Relaxed structures from a DFT study of interstitial F at the coincidence interface of tetragonal MoSi2(110) with Ti-terminated TiN(111)

They can include metastable forms and reference structures, such as a clean host or a free molecule. Learned potentials proposed many of the starting structures, and made any amorphous part.

A periodic cell (FMo24N27Si48Ti36), relaxed in r2SCAN with the first 30 atoms held:
136
Lattice="9.0347 0 0 4.4959 7.8367 0 1.122 0.6498 23.1592" pbc="T T T"
N 4.575 0.824 18.735
N 7.619 0.826 18.731
N 10.599 6.022 18.735
N 1.582 0.815 18.808
N 3.077 3.427 18.798
N 6.093 3.426 18.796
N 9.101 3.43 18.808
N 4.576 6.045 18.796
N 7.597 6.046 18.795
Ti 10.593 7.781 19.708
Ti 4.598 2.538 19.904
Ti 7.581 2.529 19.942
Ti 9.111 5.201 19.949
Ti 12.098 5.189 19.904
Ti 7.618 7.779 19.949
Ti 13.574 7.781 19.942
Ti 10.602 2.553 20.034
Ti 6.102 5.18 20.008
Si 3.794 1.314 22.154
Si 8.425 1.292 22.162
Si 6.063 2.586 22.18
Si 10.635 5.101 22.154
Si 12.868 6.437 22.18
Si 8.304 6.455 22.191
Mo 10.596 7.782 22.228
Mo 3.839 3.869 22.322
Mo 8.341 3.868 22.303
Mo 6.079 7.775 22.303
Si 10.629 2.568 22.502
Si 6.068 5.16 22.481
Mo 3.856 1.255 1.333
Si 6.112 2.567 1.34
Si 8.359 3.874 1.336
Mo 10.615 5.184 1.333
Si 3.841 6.488 1.34
Si 8.367 6.492 1.291
Si 6.093 7.787 1.336
Si 10.6 7.785 1.283
Mo 8.354 1.251 1.376
Si 1.617 2.582 1.407
Si 3.825 3.861 1.401
Mo 6.117 5.189 1.372
Si 2.753 0.615 3.6
Si 7.251 0.613 3.606
Si 4.979 1.906 3.599
Si 9.491 1.911 3.61
Mo 2.731 3.228 3.616
Mo 7.245 3.224 3.611
Si 5.005 4.545 3.624
Si 9.511 4.547 3.6
Si 7.231 5.834 3.614
Si 11.738 5.836 3.598
Mo 4.975 7.145 3.612
Mo 9.491 7.143 3.597
Si 10.605 7.789 5.849
Mo 3.871 1.274 5.862
Mo 8.388 1.272 5.852
Si 6.138 2.593 5.875
Si 10.667 2.591 5.851
Si 3.864 3.885 5.862
Si 8.365 3.886 5.865
Mo 6.121 5.192 5.876
Mo 10.638 5.189 5.862
Si 8.379 6.499 5.854
Si 12.91 6.499 5.875
Si 6.105 7.788 5.865
Si 9.524 1.93 8.025
Si 2.759 0.621 8.141
Si 7.295 0.639 8.06
Si 4.998 1.928 8.134
Mo 2.763 3.247 8.106
Mo 7.265 3.243 8.134
Si 9.518 4.55 8.141
Si 11.766 5.842 8.134
Mo 9.486 7.141 8.097
Mo 5 7.154 8.134
Si 5.014 4.551 8.189
Si 7.241 5.841 8.19
Si 10.633 2.573 10.143
Si 10.623 7.799 10.134
Mo 8.406 1.282 10.246
Mo 3.887 1.269 10.345
Mo 10.642 5.206 10.345
Si 6.126 2.614 10.405
Mo 6.144 5.205 10.433
Si 12.923 6.479 10.405
Si 3.795 3.845 10.514
Si 8.443 3.833 10.508
Si 8.428 6.528 10.499
Si 6.098 7.882 10.508
F 7.561 0.792 12.08
Ti 10.612 2.56 12.632
Ti 4.612 2.568 12.74
Ti 9.047 5.162 12.743
Ti 12.129 5.188 12.74
Ti 7.552 7.744 12.743
Ti 10.386 7.661 12.701
Ti 7.553 2.685 12.751
Ti 13.694 7.681 12.751
Ti 6.061 5.157 12.974
N 3.067 1.68 13.871
N 6.068 1.677 13.906
N 9.1 1.684 13.861
N 10.591 4.289 13.87
N 12.081 6.894 13.907
N 4.546 4.278 13.951
N 7.591 4.305 13.976
N 6.084 6.907 13.976
N 9.029 6.875 13.955
Ti 1.566 0.81 15.112
Ti 4.562 0.812 15.082
Ti 7.58 0.804 15.056
Ti 3.064 3.421 15.078
Ti 9.09 3.42 15.112
Ti 7.591 6.043 15.133
Ti 10.582 6.017 15.081
Ti 6.061 3.41 15.161
Ti 4.547 6.025 15.161
N 4.557 2.553 16.343
N 7.608 2.553 16.338
N 10.6 2.552 16.34
N 12.089 5.147 16.343
N 10.583 7.775 16.305
N 13.608 7.793 16.338
N 9.097 5.145 16.354
N 6.075 5.164 16.393
N 7.562 7.795 16.354
Ti 6.1 1.7 17.546
Ti 12.117 6.91 17.545
Ti 3.078 1.69 17.583
Ti 9.096 1.681 17.586
Ti 4.581 4.299 17.625
Ti 7.586 4.297 17.635
Ti 10.606 4.293 17.583
Ti 6.075 6.906 17.635
Ti 9.073 6.9 17.551

A periodic cell (FMo24N27Si48Ti36), relaxed in r2SCAN with the first 30 atoms held:
136
Lattice="9.0347 0 0 4.4959 7.8367 0 1.122 0.6498 23.1592" pbc="T T T"
N 4.575 0.824 18.735
N 7.619 0.826 18.731
N 10.599 6.022 18.735
N 1.582 0.815 18.808
N 3.077 3.427 18.798
N 6.093 3.426 18.796
N 9.101 3.43 18.808
N 4.576 6.045 18.796
N 7.597 6.046 18.795
Ti 10.593 7.781 19.708
Ti 4.598 2.538 19.904
Ti 7.581 2.529 19.942
Ti 9.111 5.201 19.949
Ti 12.098 5.189 19.904
Ti 7.618 7.779 19.949
Ti 13.574 7.781 19.942
Ti 10.602 2.553 20.034
Ti 6.102 5.18 20.008
Si 3.794 1.314 22.154
Si 8.425 1.292 22.162
Si 6.063 2.586 22.18
Si 10.635 5.101 22.154
Si 12.868 6.437 22.18
Si 8.304 6.455 22.191
Mo 10.596 7.782 22.228
Mo 3.839 3.869 22.322
Mo 8.341 3.868 22.303
Mo 6.079 7.775 22.303
Si 10.629 2.568 22.502
Si 6.068 5.16 22.481
Mo 3.843 1.234 1.335
Si 6.099 2.546 1.338
Si 8.346 3.852 1.339
Mo 10.602 5.163 1.334
Si 3.829 6.467 1.338
Si 8.356 6.47 1.29
Si 6.08 7.766 1.339
Si 10.589 7.764 1.285
Mo 8.342 1.23 1.375
Si 1.606 2.561 1.409
Si 3.813 3.839 1.401
Mo 6.105 5.167 1.375
Si 2.729 0.574 3.6
Si 7.229 0.571 3.607
Si 4.955 1.863 3.601
Si 9.468 1.868 3.614
Mo 2.706 3.185 3.62
Mo 7.221 3.182 3.614
Si 4.98 4.501 3.624
Si 9.486 4.503 3.599
Si 7.207 5.791 3.619
Si 11.715 5.793 3.598
Mo 4.952 7.103 3.613
Mo 9.468 7.1 3.599
Si 10.572 7.729 5.847
Mo 3.837 1.211 5.864
Mo 8.355 1.206 5.858
Si 6.103 2.53 5.876
Si 10.627 2.524 5.861
Si 3.83 3.819 5.87
Si 8.326 3.817 5.87
Mo 6.085 5.131 5.878
Mo 10.602 5.126 5.862
Si 8.347 6.44 5.853
Si 12.878 6.435 5.873
Si 6.069 7.727 5.869
Si 2.713 0.545 8.142
Si 7.258 0.559 8.058
Si 4.961 1.85 8.139
Si 9.457 1.835 8.075
Mo 2.719 3.156 8.106
Mo 7.217 3.16 8.139
Si 9.461 4.462 8.113
Si 11.722 5.752 8.116
Mo 9.444 7.069 8.1
Si 4.969 4.458 8.2
Si 7.194 5.755 8.175
Mo 4.952 7.065 8.153
Si 10.608 7.821 10.109
Si 10.589 2.483 10.155
Mo 8.338 1.18 10.323
Mo 10.601 5.054 10.271
Mo 3.846 1.182 10.351
Mo 6.085 5.085 10.427
Si 8.293 6.443 10.406
Si 12.906 6.45 10.416
Si 6.122 2.477 10.521
Si 3.761 3.738 10.507
Si 8.394 3.723 10.505
Si 6.049 7.797 10.523
F 10.622 6.094 12.066
Ti 10.632 2.579 12.641
Ti 8.96 5.145 12.691
Ti 12.27 5.139 12.711
Ti 7.601 7.753 12.736
Ti 10.583 8.018 12.69
Ti 4.612 2.6 12.754
Ti 7.591 2.597 12.785
Ti 13.606 7.768 12.771
Ti 6.094 5.207 12.965
N 3.089 1.705 13.875
N 9.121 1.709 13.88
N 10.614 4.315 13.853
N 9.098 6.938 13.899
N 12.112 6.939 13.903
N 6.088 6.957 13.944
N 6.1 1.754 13.96
N 4.594 4.302 13.976
N 7.602 4.306 13.965
Ti 10.61 6.063 15.039
Ti 1.584 0.835 15.086
Ti 7.617 0.845 15.096
Ti 4.591 0.85 15.083
Ti 3.083 3.445 15.105
Ti 6.092 3.433 15.132
Ti 9.111 3.442 15.111
Ti 4.58 6.07 15.159
Ti 7.6 6.075 15.154
N 10.614 2.57 16.34
N 9.112 5.168 16.334
N 12.102 5.167 16.334
N 7.577 7.809 16.343
N 10.597 7.792 16.304
N 13.624 7.812 16.345
N 4.571 2.573 16.352
N 7.624 2.574 16.353
N 6.095 5.19 16.39
Ti 9.081 6.904 17.546
Ti 12.118 6.91 17.544
Ti 3.082 1.694 17.584
Ti 6.102 1.708 17.551
Ti 9.112 1.691 17.592
Ti 4.593 4.31 17.62
Ti 7.591 4.304 17.633
Ti 10.61 4.311 17.576
Ti 6.08 6.919 17.638

A periodic cell (FMo24N27Si48Ti36), relaxed in r2SCAN with the first 30 atoms held:
136
Lattice="9.0347 0 0 4.4959 7.8367 0 1.122 0.6498 23.1592" pbc="T T T"
N 4.575 0.824 18.735
N 7.619 0.826 18.731
N 10.599 6.022 18.735
N 1.582 0.815 18.808
N 3.077 3.427 18.798
N 6.093 3.426 18.796
N 9.101 3.43 18.808
N 4.576 6.045 18.796
N 7.597 6.046 18.795
Ti 10.593 7.781 19.708
Ti 4.598 2.538 19.904
Ti 7.581 2.529 19.942
Ti 9.111 5.201 19.949
Ti 12.098 5.189 19.904
Ti 7.618 7.779 19.949
Ti 13.574 7.781 19.942
Ti 10.602 2.553 20.034
Ti 6.102 5.18 20.008
Si 3.794 1.314 22.154
Si 8.425 1.292 22.162
Si 6.063 2.586 22.18
Si 10.635 5.101 22.154
Si 12.868 6.437 22.18
Si 8.304 6.455 22.191
Mo 10.596 7.782 22.228
Mo 3.839 3.869 22.322
Mo 8.341 3.868 22.303
Mo 6.079 7.775 22.303
Si 10.629 2.568 22.502
Si 6.068 5.16 22.481
Mo 3.826 1.237 1.328
Si 6.082 2.55 1.337
Si 8.33 3.857 1.34
Mo 10.585 5.167 1.327
Si 3.811 6.471 1.337
Si 8.339 6.475 1.289
Si 6.064 7.77 1.34
Si 10.573 7.769 1.285
Mo 8.325 1.235 1.37
Si 1.587 2.565 1.409
Si 3.795 3.844 1.399
Mo 6.089 5.172 1.371
Si 2.696 0.582 3.598
Si 7.197 0.581 3.602
Si 4.922 1.872 3.599
Si 9.435 1.877 3.616
Mo 2.672 3.193 3.611
Mo 7.188 3.192 3.605
Si 4.944 4.509 3.615
Si 9.454 4.512 3.598
Si 7.174 5.8 3.615
Si 11.681 5.802 3.599
Mo 4.918 7.111 3.605
Mo 9.435 7.11 3.59
Mo 8.304 1.222 5.847
Si 8.3 6.452 5.839
Si 10.531 7.745 5.84
Mo 3.786 1.226 5.854
Si 6.054 2.54 5.871
Si 10.576 2.538 5.859
Si 3.776 3.832 5.862
Si 8.281 3.83 5.87
Mo 6.033 5.14 5.858
Mo 10.555 5.139 5.854
Si 12.823 6.451 5.871
Si 6.016 7.742 5.87
Si 2.646 0.564 8.134
Si 7.184 0.574 8.084
Si 4.896 1.863 8.135
Si 9.39 1.851 8.073
Mo 2.643 3.176 8.101
Mo 7.152 3.169 8.124
Si 9.413 4.479 8.134
Si 7.102 5.758 8.116
Si 11.66 5.785 8.135
Mo 4.881 7.091 8.124
Mo 9.403 7.091 8.065
Si 4.876 4.47 8.176
Si 10.511 2.501 10.156
Si 8.266 6.433 10.199
Si 10.52 7.739 10.184
Mo 8.287 1.212 10.322
Mo 5.91 5.069 10.338
Mo 3.784 1.178 10.352
Mo 10.512 5.161 10.352
Si 6.07 2.477 10.47
Si 3.657 3.764 10.498
Si 8.306 3.794 10.509
Si 12.777 6.497 10.47
Si 5.996 7.781 10.509
F 7.691 6.099 12.056
Ti 10.646 2.578 12.631
Ti 4.646 2.624 12.721
Ti 12.196 5.188 12.721
Ti 10.645 7.811 12.675
Ti 7.608 2.603 12.764
Ti 9.261 5.128 12.835
Ti 13.652 7.769 12.764
Ti 7.628 7.946 12.834
Ti 6.095 5.176 12.936
N 6.121 1.716 13.886
N 9.143 1.708 13.881
N 3.116 1.761 13.92
N 10.685 4.29 13.919
N 9.139 6.939 13.896
N 12.143 6.92 13.887
N 4.598 4.308 13.951
N 7.643 4.316 13.953
N 6.12 6.947 13.952
Ti 7.626 0.83 15.042
Ti 1.592 0.839 15.123
Ti 4.651 0.841 15.082
Ti 3.109 3.446 15.087
Ti 6.12 3.425 15.139
Ti 9.128 3.427 15.123
Ti 4.589 6.069 15.14
Ti 7.634 6.067 15.143
Ti 10.652 6.079 15.082
N 7.633 2.567 16.343
N 9.128 5.167 16.348
N 7.596 7.81 16.349
N 10.621 7.797 16.314
N 13.633 7.808 16.343
N 4.597 2.576 16.355
N 10.629 2.569 16.358
N 6.109 5.184 16.379
N 12.129 5.169 16.355
Ti 6.113 1.708 17.54
Ti 12.13 6.918 17.539
Ti 3.093 1.696 17.585
Ti 9.111 1.689 17.59
Ti 4.601 4.311 17.62
Ti 7.597 4.308 17.638
Ti 10.619 4.304 17.585
Ti 6.091 6.911 17.638
Ti 9.079 6.904 17.554

A periodic cell (FMo24N27Si48Ti36), relaxed in r2SCAN with the first 30 atoms held:
136
Lattice="9.0347 0 0 4.4959 7.8367 0 1.122 0.6498 23.1592" pbc="T T T"
N 4.575 0.824 18.735
N 7.619 0.826 18.731
N 10.599 6.022 18.735
N 1.582 0.815 18.808
N 3.077 3.427 18.798
N 6.093 3.426 18.796
N 9.101 3.43 18.808
N 4.576 6.045 18.796
N 7.597 6.046 18.795
Ti 10.593 7.781 19.708
Ti 4.598 2.538 19.904
Ti 7.581 2.529 19.942
Ti 9.111 5.201 19.949
Ti 12.098 5.189 19.904
Ti 7.618 7.779 19.949
Ti 13.574 7.781 19.942
Ti 10.602 2.553 20.034
Ti 6.102 5.18 20.008
Si 3.794 1.314 22.154
Si 8.425 1.292 22.162
Si 6.063 2.586 22.18
Si 10.635 5.101 22.154
Si 12.868 6.437 22.18
Si 8.304 6.455 22.191
Mo 10.596 7.782 22.228
Mo 3.839 3.869 22.322
Mo 8.341 3.868 22.303
Mo 6.079 7.775 22.303
Si 10.629 2.568 22.502
Si 6.068 5.16 22.481
Mo 3.845 1.278 1.331
Si 6.101 2.591 1.34
Si 8.35 3.899 1.334
Mo 10.605 5.208 1.33
Si 3.83 6.512 1.34
Si 8.357 6.516 1.291
Si 6.081 7.811 1.337
Si 10.59 7.809 1.283
Mo 8.343 1.275 1.376
Si 1.605 2.607 1.407
Si 3.813 3.886 1.401
Mo 6.107 5.213 1.369
Si 2.728 0.661 3.596
Si 7.232 0.661 3.61
Si 4.957 1.953 3.595
Si 9.47 1.958 3.614
Mo 2.708 3.274 3.615
Mo 7.224 3.275 3.603
Si 4.982 4.593 3.622
Si 9.491 4.596 3.597
Si 7.211 5.884 3.614
Si 11.717 5.884 3.598
Mo 4.954 7.192 3.609
Mo 9.47 7.191 3.595
Mo 8.353 1.346 5.85
Si 8.339 3.955 5.849
Si 10.581 7.858 5.849
Mo 3.838 1.342 5.853
Si 6.11 2.665 5.857
Si 10.629 2.657 5.864
Si 3.829 3.958 5.859
Mo 6.091 5.263 5.867
Mo 10.608 5.26 5.859
Si 8.352 6.572 5.859
Si 12.877 6.574 5.879
Si 6.069 7.861 5.872
Si 7.248 0.717 8.087
Si 4.935 2.007 8.062
Si 9.458 2.006 8.071
Mo 2.721 3.332 8.105
Mo 7.231 3.342 8.099
Si 9.482 4.64 8.138
Si 11.726 5.935 8.146
Mo 9.465 7.24 8.106
Mo 4.947 7.26 8.121
Si 2.713 0.709 8.152
Si 4.96 4.667 8.175
Si 7.212 5.949 8.165
Si 6.073 2.672 10.172
Si 10.585 2.69 10.154
Si 10.603 7.93 10.216
Mo 3.855 1.371 10.343
Mo 8.329 1.372 10.333
Mo 10.601 5.278 10.342
Mo 6.085 5.419 10.354
Si 3.798 3.934 10.504
Si 8.381 3.917 10.517
Si 8.396 6.597 10.457
Si 12.83 6.618 10.469
Si 6.044 7.997 10.507
F 6.083 3.254 12.019
Ti 10.608 2.54 12.627
Ti 9.047 5.156 12.73
Ti 12.139 5.151 12.737
Ti 7.545 7.703 12.718
Ti 10.575 7.71 12.691
Ti 4.444 2.451 12.844
Ti 7.736 2.46 12.832
Ti 13.632 7.71 12.761
Ti 6.077 5.14 12.933
N 3.024 1.621 13.924
N 6.096 1.633 13.889
N 9.149 1.627 13.927
N 7.602 4.249 13.948
N 10.599 4.268 13.875
N 6.078 6.888 13.944
N 9.07 6.875 13.89
N 12.11 6.875 13.891
N 4.562 4.248 13.953
Ti 10.597 6.012 15.037
Ti 1.576 0.782 15.099
Ti 4.589 0.757 15.087
Ti 7.59 0.754 15.093
Ti 3.064 3.406 15.115
Ti 6.083 3.371 15.14
Ti 9.11 3.404 15.121
Ti 4.553 6.006 15.137
Ti 7.604 6.014 15.133
N 4.564 2.534 16.349
N 7.617 2.534 16.348
N 9.102 5.138 16.342
N 12.096 5.138 16.343
N 10.59 7.751 16.312
N 10.606 2.535 16.359
N 6.086 5.148 16.377
N 7.57 7.762 16.356
N 13.616 7.764 16.356
Ti 6.1 1.7 17.55
Ti 9.078 6.888 17.541
Ti 12.116 6.894 17.542
Ti 3.081 1.679 17.586
Ti 9.105 1.676 17.594
Ti 4.594 4.293 17.624
Ti 7.584 4.289 17.636
Ti 10.606 4.292 17.58
Ti 6.078 6.897 17.634

A periodic cell (FMo24N27Si48Ti36), relaxed in r2SCAN with the first 30 atoms held:
136
Lattice="9.0347 0 0 4.4959 7.8367 0 1.122 0.6498 23.1592" pbc="T T T"
N 4.575 0.824 18.735
N 7.619 0.826 18.731
N 10.599 6.022 18.735
N 1.582 0.815 18.808
N 3.077 3.427 18.798
N 6.093 3.426 18.796
N 9.101 3.43 18.808
N 4.576 6.045 18.796
N 7.597 6.046 18.795
Ti 10.593 7.781 19.708
Ti 4.598 2.538 19.904
Ti 7.581 2.529 19.942
Ti 9.111 5.201 19.949
Ti 12.098 5.189 19.904
Ti 7.618 7.779 19.949
Ti 13.574 7.781 19.942
Ti 10.602 2.553 20.034
Ti 6.102 5.18 20.008
Si 3.794 1.314 22.154
Si 8.425 1.292 22.162
Si 6.063 2.586 22.18
Si 10.635 5.101 22.154
Si 12.868 6.437 22.18
Si 8.304 6.455 22.191
Mo 10.596 7.782 22.228
Mo 3.839 3.869 22.322
Mo 8.341 3.868 22.303
Mo 6.079 7.775 22.303
Si 10.629 2.568 22.502
Si 6.068 5.16 22.481
Mo 3.836 1.241 1.328
Si 6.092 2.553 1.337
Si 8.339 3.86 1.338
Mo 10.593 5.169 1.328
Si 3.82 6.473 1.335
Si 8.348 6.478 1.288
Si 6.073 7.773 1.336
Si 10.582 7.772 1.283
Mo 8.334 1.237 1.37
Si 1.597 2.568 1.407
Si 3.805 3.847 1.399
Mo 6.097 5.175 1.371
Si 2.714 0.588 3.594
Si 7.212 0.586 3.603
Si 4.943 1.88 3.592
Si 9.451 1.883 3.611
Mo 2.691 3.199 3.612
Mo 7.206 3.197 3.604
Si 4.964 4.514 3.621
Si 9.47 4.517 3.598
Si 7.192 5.805 3.614
Si 11.696 5.806 3.591
Mo 4.935 7.117 3.601
Mo 9.452 7.115 3.591
Mo 3.817 1.235 5.849
Mo 8.327 1.232 5.844
Si 8.326 6.457 5.846
Si 12.842 6.453 5.841
Si 10.55 7.749 5.849
Si 10.602 2.549 5.854
Si 6.082 2.553 5.871
Si 3.807 3.843 5.866
Si 8.307 3.842 5.873
Mo 6.064 5.148 5.863
Mo 10.578 5.145 5.854
Si 6.043 7.747 5.853
Si 2.709 0.579 8.071
Si 7.209 0.583 8.064
Si 4.939 1.881 8.144
Si 9.419 1.87 8.058
Mo 2.685 3.192 8.099
Mo 7.186 3.196 8.139
Si 9.447 4.498 8.145
Si 11.69 5.791 8.133
Mo 4.905 7.088 8.075
Mo 9.421 7.089 8.091
Si 4.932 4.493 8.185
Si 7.175 5.78 8.176
Si 10.555 2.512 10.147
Si 6.023 7.724 10.174
Si 10.58 7.748 10.153
Mo 3.84 1.22 10.312
Mo 8.295 1.198 10.28
Mo 10.568 5.16 10.346
Mo 6.024 5.158 10.4
Si 6.105 2.497 10.481
Si 3.7 3.788 10.514
Si 8.369 3.778 10.514
Si 8.32 6.483 10.511
Si 12.813 6.501 10.484
F 1.617 0.794 12.188
Ti 10.67 2.742 12.641
Ti 10.61 7.811 12.644
Ti 4.618 2.605 12.727
Ti 9.085 5.185 12.734
Ti 12.165 5.19 12.734
Ti 7.615 2.582 12.774
Ti 7.734 7.75 12.803
Ti 13.517 7.727 12.763
Ti 6.114 5.205 12.949
N 3.127 1.717 13.913
N 6.111 1.708 13.893
N 9.115 1.708 13.907
N 4.593 4.311 13.943
N 7.629 4.308 13.94
N 10.624 4.354 13.903
N 9.148 6.911 13.928
N 12.092 6.916 13.923
N 6.104 6.931 13.958
Ti 10.619 6.057 15.048
Ti 1.584 0.821 15.115
Ti 4.636 0.848 15.09
Ti 7.596 0.833 15.087
Ti 3.108 3.442 15.109
Ti 6.106 3.433 15.12
Ti 9.103 3.444 15.122
Ti 4.582 6.046 15.152
Ti 7.62 6.04 15.161
N 4.586 2.573 16.347
N 7.623 2.568 16.346
N 10.621 2.566 16.346
N 7.588 7.805 16.346
N 10.606 7.79 16.32
N 13.624 7.806 16.346
N 6.1 5.178 16.381
N 9.115 5.16 16.355
N 12.115 5.161 16.353
Ti 6.105 1.712 17.548
Ti 9.079 6.904 17.548
Ti 12.127 6.913 17.544
Ti 3.085 1.691 17.59
Ti 9.114 1.688 17.597
Ti 4.6 4.306 17.62
Ti 7.591 4.301 17.636
Ti 10.613 4.305 17.584
Ti 6.084 6.915 17.634

A periodic cell (FMo24N27Si48Ti36), relaxed in r2SCAN with the first 30 atoms held:
136
Lattice="9.0347 0 0 4.4959 7.8367 0 1.122 0.6498 23.1592" pbc="T T T"
N 4.575 0.824 18.735
N 7.619 0.826 18.731
N 10.599 6.022 18.735
N 1.582 0.815 18.808
N 3.077 3.427 18.798
N 6.093 3.426 18.796
N 9.101 3.43 18.808
N 4.576 6.045 18.796
N 7.597 6.046 18.795
Ti 10.593 7.781 19.708
Ti 4.598 2.538 19.904
Ti 7.581 2.529 19.942
Ti 9.111 5.201 19.949
Ti 12.098 5.189 19.904
Ti 7.618 7.779 19.949
Ti 13.574 7.781 19.942
Ti 10.602 2.553 20.034
Ti 6.102 5.18 20.008
Si 3.794 1.314 22.154
Si 8.425 1.292 22.162
Si 6.063 2.586 22.18
Si 10.635 5.101 22.154
Si 12.868 6.437 22.18
Si 8.304 6.455 22.191
Mo 10.596 7.782 22.228
Mo 3.839 3.869 22.322
Mo 8.341 3.868 22.303
Mo 6.079 7.775 22.303
Si 10.629 2.568 22.502
Si 6.068 5.16 22.481
Mo 3.831 1.258 1.333
Si 6.087 2.571 1.336
Si 8.334 3.878 1.335
Mo 10.59 5.188 1.332
Si 3.818 6.492 1.336
Si 8.344 6.496 1.288
Si 6.068 7.79 1.338
Si 10.577 7.789 1.282
Mo 8.33 1.255 1.374
Si 1.593 2.586 1.407
Si 3.8 3.865 1.399
Mo 6.093 5.192 1.374
Si 2.704 0.622 3.599
Si 7.205 0.621 3.606
Si 4.929 1.912 3.593
Si 9.442 1.917 3.612
Mo 2.682 3.235 3.617
Mo 7.196 3.232 3.607
Si 4.955 4.552 3.622
Si 9.463 4.554 3.595
Si 7.182 5.842 3.614
Si 11.693 5.845 3.589
Mo 4.927 7.153 3.612
Mo 9.443 7.15 3.597
Si 8.308 6.516 5.846
Si 10.539 7.803 5.847
Mo 3.8 1.283 5.862
Mo 8.313 1.287 5.856
Si 6.063 2.6 5.852
Si 10.592 2.596 5.855
Si 3.793 3.894 5.864
Si 8.287 3.89 5.855
Mo 6.051 5.199 5.875
Mo 10.57 5.202 5.852
Si 12.841 6.513 5.873
Si 6.028 7.8 5.874
Si 9.451 4.596 8.045
Si 2.668 0.632 8.137
Si 7.199 0.649 8.076
Si 4.907 1.944 8.132
Si 9.419 1.924 8.071
Mo 2.668 3.253 8.1
Mo 7.162 3.26 8.132
Si 11.68 5.86 8.14
Mo 4.896 7.172 8.132
Mo 9.409 7.162 8.1
Si 4.906 4.563 8.181
Si 7.147 5.864 8.188
Si 10.614 2.53 10.186
Si 8.512 3.744 10.159
Si 10.566 7.816 10.174
Mo 3.8 1.278 10.337
Mo 8.304 1.285 10.329
Mo 10.529 5.184 10.333
Mo 5.929 5.271 10.375
Si 6.039 2.493 10.472
Si 3.717 3.853 10.508
Si 12.785 6.541 10.479
Si 8.352 6.573 10.453
Si 6.005 7.865 10.511
F 7.543 4.316 11.714
Ti 10.659 2.543 12.658
Ti 4.617 2.595 12.737
Ti 12.171 5.178 12.735
Ti 10.62 7.746 12.657
Ti 7.58 7.76 12.739
Ti 7.605 2.508 12.82
Ti 9.15 5.192 12.817
Ti 13.632 7.737 12.766
Ti 6.128 5.154 12.965
N 3.107 1.676 13.877
N 6.112 1.667 13.884
N 9.133 1.672 13.892
N 4.598 4.292 13.947
N 10.638 4.289 13.889
N 6.103 6.91 13.942
N 9.115 6.91 13.893
N 12.131 6.897 13.903
N 7.647 4.275 14.035
Ti 4.615 0.808 15.044
Ti 1.595 0.807 15.1
Ti 7.616 0.793 15.08
Ti 3.097 3.422 15.088
Ti 9.129 3.414 15.127
Ti 4.587 6.035 15.137
Ti 10.634 6.045 15.072
Ti 6.105 3.405 15.155
Ti 7.621 6.048 15.158
N 10.627 2.55 16.347
N 4.581 2.554 16.342
N 12.117 5.15 16.345
N 7.587 7.793 16.344
N 10.603 7.777 16.308
N 13.632 7.789 16.346
N 7.63 2.547 16.351
N 6.098 5.17 16.388
N 9.124 5.152 16.351
Ti 6.104 1.7 17.548
Ti 9.082 6.9 17.55
Ti 12.126 6.906 17.549
Ti 3.092 1.685 17.577
Ti 9.11 1.682 17.599
Ti 4.596 4.304 17.625
Ti 7.595 4.297 17.636
Ti 10.615 4.298 17.59
Ti 6.083 6.905 17.64
